Relaxed crystal structures

NiMnO2 (Pmmn), relaxed in r2SCAN+U:
{"group": "Pmmn", "origin": 2, "cell": {"a": 3.047, "b": 4.303, "c": 6.102}, "sites": [["Mn", "2a", 0.25, 0.25, 0.6321], ["Ni", "2a", 0.25, 0.25, 0.1216], ["O", "2b", 0.25, 0.75, 0.1123], ["O", "2b", 0.25, 0.75, 0.6361]]}
